Relaxed structures: amorphous Co40B34Ni26

A learned potential made each cell by melting and quenching, and DFT then relaxed it at 0 K.

A cell of the glass, with its volume free (34 B, 40 Co and 26 Ni atoms), relaxed in r2SCAN:
100
Lattice="9.6167 0 0 0 9.6167 0 0 0 9.6167" pbc="T T T"
Ni 5.547 2.624 0.135
B 7.063 5.586 0.141
B 0.053 6.969 0.277
Co 9.325 2.147 0.467
B 7.073 9.012 0.535
B 3.311 9.6 0.692
Co 3.412 5.977 0.776
Co 7.793 7.254 0.803
Ni 9.238 9.199 0.812
Co 1.812 7.926 0.916
Co 5.334 0.347 0.995
Co 3.349 2.099 1.016
B 4.322 3.986 0.958
B 7.402 2.506 1.051
Co 9.045 4.951 1.09
B 1.317 5.89 1.093
B 1.346 2.173 1.586
Ni 5.585 6.407 1.604
Co 1.968 4.111 1.696
Co 6.618 4.217 1.699
B 5.957 8.312 1.809
Ni 7.557 0.749 2.127
Co 1.994 0.365 2.246
Co 3.857 8.213 2.221
B 7.632 6.023 2.263
B 3.969 0.698 2.404
B 0.076 1.2 2.363
Co 9.612 6.883 2.478
Co 5.387 2.287 2.625
Ni 8.6 2.927 2.695
Co 4.318 4.532 2.801
Co 2.384 6.282 2.899
B 1.781 8.193 3.093
Co 7.331 7.852 3.207
B 8.151 4.741 3.28
Co 9.408 9.053 3.279
B 5.113 7.256 3.51
Co 5.522 9.46 3.545
Ni 1.459 2.486 3.586
B 6.784 3.483 3.587
B 2.474 4.385 3.601
Co 6.366 5.556 3.831
Co 0.486 4.741 3.87
B 7.627 0.134 4
Ni 3.696 1.378 4.238
Ni 1.554 0.059 4.607
Co 9.125 1.435 4.645
Ni 1.061 7.221 4.732
Ni 3.533 8.189 4.687
Ni 6.664 1.758 4.793
Co 4.116 5.81 4.785
Co 8.361 6.405 4.806
Ni 5.305 3.713 4.901
B 2.032 5.473 5.044
Co 8.045 3.798 5.178
Ni 2.865 3.594 5.316
Co 6.054 7.47 5.333
B 6.539 9.396 5.288
B 4.839 0.125 5.495
B 2.061 1.762 5.488
Ni 8.368 8.796 5.634
Co 0.582 3.019 6.043
B 1.904 8.405 6.121
Co 3.098 0.34 6.443
Co 4.542 2.096 6.388
Ni 0.305 5.36 6.364
Co 6.766 5.383 6.454
Co 2.741 6.6 6.579
B 4.903 6.444 6.676
B 7.908 7.145 6.756
Ni 0.711 0.455 6.896
Ni 6.303 0.58 7.03
Co 4.202 4.623 6.969
B 2.075 4.628 7.085
Co 0.367 7.604 7.075
Ni 4.676 8.366 7.126
Ni 8.379 2.024 7.173
B 8.42 4.14 7.162
Co 6.319 3.191 7.253
Ni 2.414 2.447 7.53
B 0.55 2.047 8.191
B 4.383 3.001 8.215
Co 2.503 8.44 8.19
Ni 8.069 8.609 8.234
Ni 8.513 5.986 8.332
B 3.972 6.372 8.279
Ni 6.265 7 8.284
Ni 0.476 4.011 8.413
Co 4.192 0.853 8.546
B 9.2 0.659 8.642
Ni 1.545 6.221 8.691
B 5.914 9.107 8.662
B 0.547 8.623 8.769
Co 2.94 4.203 9.028
Co 7.649 3.76 9.059
Co 5.312 4.898 9.06
Ni 7.28 1.102 9.188
Co 1.655 0.712 9.379
Co 4.36 7.975 9.535
B 1.615 2.775 9.57

A cell of the glass, with its volume free (34 B, 40 Co and 26 Ni atoms), relaxed in r2SCAN:
100
Lattice="9.617 0 0 0 9.617 0 0 0 9.617" pbc="T T T"
Co 5.747 0.412 0.358
Ni 6.457 7.793 0.411
Co 8.728 2.74 0.517
B 0.973 2.236 0.598
B 2.017 8.018 0.556
Ni 0.731 0.092 0.742
Co 0.477 4.853 0.749
Co 4.824 5.973 0.789
B 4.336 1.705 0.976
B 2.126 3.664 0.99
Co 4.155 3.689 0.992
Co 7.909 6.17 1.069
B 8.721 8.45 1.248
Co 3.218 9.577 1.197
B 3.44 7.301 1.367
B 8.025 4.263 1.477
Ni 8.089 0.723 1.619
Co 6.303 2.429 1.607
Co 2.558 5.515 1.865
Co 2.422 1.939 2.077
B 0.237 1.73 2.207
Co 0.175 6.995 2.16
Co 4.968 8.382 2.239
B 6.284 0.328 2.295
B 6.282 6.733 2.301
Co 6.184 4.7 2.374
B 9.225 5.038 2.587
Co 7.43 8.277 2.756
Co 2.293 7.868 2.86
Co 8.493 3.139 3.033
Ni 4.56 1.195 3.086
Co 1.305 3.746 3.054
Co 4.377 6.33 3.13
Ni 0.156 9.176 3.055
Co 3.869 3.841 3.25
B 2.722 0.283 3.319
B 1.109 5.764 3.316
B 5.863 3.133 3.511
B 8.803 1.186 3.675
Co 7.785 5.929 3.689
Co 6.884 1.426 3.948
B 5.914 9.274 3.908
Ni 1.144 1.395 4.107
B 2.913 2.346 4.164
Ni 3.966 8.654 4.45
B 1.776 9.02 4.548
Co 2.568 5.494 4.553
Co 0.428 7.23 4.57
Co 9.529 4.712 4.729
Ni 6.109 7.417 4.691
Co 5.308 4.966 4.799
Co 7.3 3.677 5.013
Ni 8.159 9.162 5.012
Co 4.88 2.577 5.138
B 4.167 6.758 5.184
B 8.14 7.213 5.23
B 3.322 3.832 5.358
Co 3.1 0.948 5.679
Ni 5.585 0.24 5.76
Ni 8.772 1.812 5.756
Ni 1.471 2.967 5.873
Ni 2.342 7.596 5.886
B 6.736 2.03 5.981
Co 0.882 0 6.264
Co 7.606 5.595 6.255
B 5.642 6.257 6.308
B 9.284 3.905 6.543
Ni 1.218 5.307 6.672
Ni 3.734 5.457 6.731
Ni 4.547 7.843 6.937
B 5.263 1.968 6.965
Co 5.792 4.043 6.981
Ni 9.406 7.335 6.951
Ni 7.079 8.038 6.967
B 8.616 9.543 6.959
Co 3.521 3.013 7.222
B 1.998 1.553 7.326
Co 6.925 0.883 7.626
Co 7.863 3.112 7.692
Ni 4.288 0.55 7.882
B 0.314 8.885 8.104
Co 0.011 1.306 8.194
Ni 6.073 6.166 8.229
Ni 2.254 7.068 8.2
Co 0.796 3.471 8.309
B 5.804 8.881 8.275
Co 8.661 5.268 8.368
Ni 2.153 9.419 8.431
B 4.045 6.261 8.531
B 0.952 5.673 8.598
B 4.743 4.53 8.702
B 7.854 7.062 8.682
Ni 5.354 2.504 8.887
Co 2.715 4.769 8.987
Ni 8.145 9.091 9.025
Ni 2.717 2.046 9.28
Co 4.183 8.104 9.294
B 7.287 1.704 9.389
Co 0.172 7.337 9.443
Ni 6.725 4.274 9.569

A cell of the glass, with its volume free (34 B, 40 Co and 26 Ni atoms), relaxed in r2SCAN:
100
Lattice="9.6197 0 0 0 9.6197 0 0 0 9.6197" pbc="T T T"
B 1.607 0.754 0.008
Ni 7.663 5.164 0.044
B 9.261 6.338 0.021
Ni 8.724 0.467 0.132
Ni 5.508 6.079 0.321
Co 7.539 7.59 0.304
B 4.432 7.694 0.294
Co 5.554 9.31 0.384
Ni 0.541 4.37 0.53
Co 8.301 2.85 0.598
B 2.182 5.549 0.874
B 4.674 2.725 1.096
Co 3.383 1.159 1.284
Co 6.585 1.493 1.347
Ni 2.815 3.582 1.336
B 9.11 8.475 1.339
B 3.784 8.832 1.421
Co 0.949 1.996 1.464
Ni 1.4 9.143 1.506
B 7.335 9.146 1.597
Co 6.093 4.123 1.711
Ni 0.737 6.793 1.66
Co 3.301 6.902 1.682
B 6.828 6.191 1.773
B 9.34 3.396 2.301
Co 8.465 5.184 2.255
Co 5.611 7.819 2.297
B 4.804 0.202 2.507
Co 8.866 0.557 2.62
Ni 1.243 4.642 2.811
Co 8.05 7.585 2.853
Co 5.035 2.185 2.965
Co 7.535 2.803 3.146
Co 4.002 4.448 3.078
B 4.505 6.356 3.142
B 1.328 0.703 3.181
Co 3.012 9.124 3.269
Ni 2.747 2.136 3.457
B 0.147 6.227 3.53
Ni 6.527 0.235 3.552
Co 6.399 5.794 3.711
Ni 2.53 6.451 3.813
Co 0.67 8.304 3.789
Co 0.476 2.496 3.924
B 5.807 3.803 3.865
B 6.648 7.838 4.31
Co 8.85 4.395 4.418
B 0.043 0.626 4.452
Ni 4.561 7.716 4.587
B 6.144 2.07 4.651
Ni 4.437 0.671 4.793
Co 2.239 4.08 4.834
B 2.345 8.091 5.006
Co 8.239 9.021 4.984
B 1.05 6.674 5.089
Co 8.681 6.751 5.127
Ni 8.092 1.822 5.238
Co 4.47 5.312 5.206
Co 1.893 0.516 5.251
Co 4.301 3 5.261
Co 6.617 3.947 5.683
Ni 6.009 8.888 6.032
B 9.588 0.608 6.189
Ni 6.567 6.535 6.152
Ni 0.606 5.086 6.268
B 8.158 5.142 6.31
B 8.465 3.395 6.35
Co 2.636 6.471 6.353
Co 0.668 8.18 6.422
Co 0.942 2.666 6.5
B 4.571 7.048 6.475
Ni 5.991 1.643 6.634
Co 3.423 8.742 6.622
B 7.835 8.176 6.707
Ni 3.487 1.507 6.967
Ni 2.986 4.09 7.128
B 4.826 3.192 7.348
Co 5.062 5.282 7.456
B 4.901 0.096 7.706
Co 1.254 0.537 7.719
Ni 8.542 1.726 7.651
Ni 8.515 6.604 7.719
B 8.98 9.229 7.717
B 2.082 7.764 7.886
Co 8.969 4.118 8.048
B 1.234 3.87 8.117
Co 5.372 7.711 8.134
Ni 7.028 9.471 8.103
Ni 6.668 3.46 8.241
B 6.664 6.124 8.262
Ni 1.166 5.938 8.428
Co 3.378 6.416 8.823
Ni 5.015 1.728 8.927
Co 2.416 2.418 8.886
B 7.044 1.649 9.012
B 0.382 2.296 9
Co 3.187 9.133 9.013
B 2.523 4.501 9.142
Co 0.507 8.202 9.073
Co 4.458 4.037 9.272

A cell of the glass, with its volume free (34 B, 40 Co and 26 Ni atoms), relaxed in r2SCAN:
100
Lattice="9.6257 0 0 0 9.6257 0 0 0 9.6257" pbc="T T T"
B 0.743 6.44 0.209
Ni 2.906 7.101 0.336
B 7.733 8.213 0.431
Co 5.523 2.557 0.519
B 7.655 2.786 0.513
Ni 4.456 8.979 0.514
Ni 0.887 8.475 0.56
Ni 9.299 4.297 0.722
Co 6.802 4.778 0.672
Co 6.084 7.124 0.733
Co 1.918 4.917 0.777
Co 6.889 0.474 0.945
Ni 2.08 1.001 0.875
B 1.073 2.801 1.135
Ni 4.381 5.143 1.088
Ni 8.557 6.535 1.27
B 8.836 9.275 1.322
B 4.31 7.142 1.667
Ni 3.043 3.075 1.847
Ni 9.315 1.505 1.913
Co 4.609 1.082 2.216
Ni 1.182 6.652 2.284
Co 2.816 8.71 2.299
Co 7.066 2.235 2.436
Co 7.945 4.35 2.616
Co 7.551 8.327 2.578
B 2.157 4.845 2.739
Co 5.296 3.64 2.819
Co 6.062 5.96 2.766
Ni 5.161 8.281 2.93
B 6.36 0.291 2.981
Ni 0.338 8.97 2.979
Ni 0.72 3.489 3.071
Ni 3.446 6.263 3.243
Co 2.082 1.268 3.302
Co 8.771 6.486 3.705
B 3.916 2.159 3.809
B 0.192 1.505 3.915
Co 8.127 0.524 4.087
B 6.876 7.167 4.069
B 2.05 9.014 4.133
Co 3.096 3.912 4.242
B 9.097 4.602 4.237
B 4.783 5.056 4.221
B 0.909 7.524 4.255
Co 3.938 0.095 4.412
Co 5.875 1.64 4.398
Co 1.289 5.531 4.543
Ni 8.337 2.779 4.557
Co 6.833 4.761 4.708
B 8.445 8.237 4.679
B 5.075 3.385 4.784
Co 6.296 8.897 4.917
Ni 5.101 6.806 5.137
B 3.242 5.673 5.336
Ni 1.271 2.347 5.393
Co 2.637 7.582 5.407
Ni 0.579 9.472 5.443
B 7.203 1.135 5.806
Ni 7.447 6.775 5.916
B 4.524 8.566 5.925
Co 3.848 2.239 5.991
Ni 9.15 4.395 6.168
Co 0.16 7.056 6.154
Ni 4.703 4.662 6.283
Ni 6.5 2.96 6.413
Co 2.221 4.153 6.527
Co 7.937 9.067 6.647
Co 8.92 1.735 6.745
B 2.087 6.123 6.747
Co 2.934 9.616 6.672
Co 5.475 0.628 6.79
B 6.919 4.902 6.777
B 6.038 7.966 6.751
B 2.208 2.114 7.191
B 0.608 3.147 7.408
B 8.422 5.783 7.384
B 0.147 8.779 7.38
Co 4.197 7.376 7.569
B 3.67 3.344 7.768
B 5.252 2.342 7.944
Ni 1.696 7.666 7.953
Ni 0.647 5.251 8.144
Co 6.566 6.374 8.099
Co 1.25 0.62 8.174
B 4.376 9.237 8.168
Co 7.937 4.005 8.319
Co 7.15 1.681 8.398
Co 3.179 5.266 8.408
Co 5.449 4.248 8.468
Co 3.6 1.392 8.622
Ni 8.913 7.259 8.584
Co 6.41 8.728 8.559
Co 8.697 0.007 8.913
B 5.465 0.813 9.017
Co 1.918 3.119 8.958
B 4.828 6.181 9.072
B 2.665 9.078 9.12
Ni 9.385 2.241 9.183
B 3.758 3.549 9.597
